Relaxed structures from a DFT study of NbCl4 (C2/m)

They can include metastable forms and reference structures, such as a clean host or a free molecule. Learned potentials proposed many of the starting structures, and made any amorphous part.

A crystal (NbCl4), relaxed in rev-vdW-DF2:
{"group": "C2/m", "cell": {"a": 11.8, "b": 6.822, "c": 8.234, "beta": 131.77}, "sites": [["Cl", "4i", 0.189, 0.5, 0.1569], ["Cl", "4i", 0.2161, 0, 0.1789], ["Cl", "8j", 0.0309, 0.2447, 0.3079], ["Nb", "4g", 0, 0.2201, 0]]}
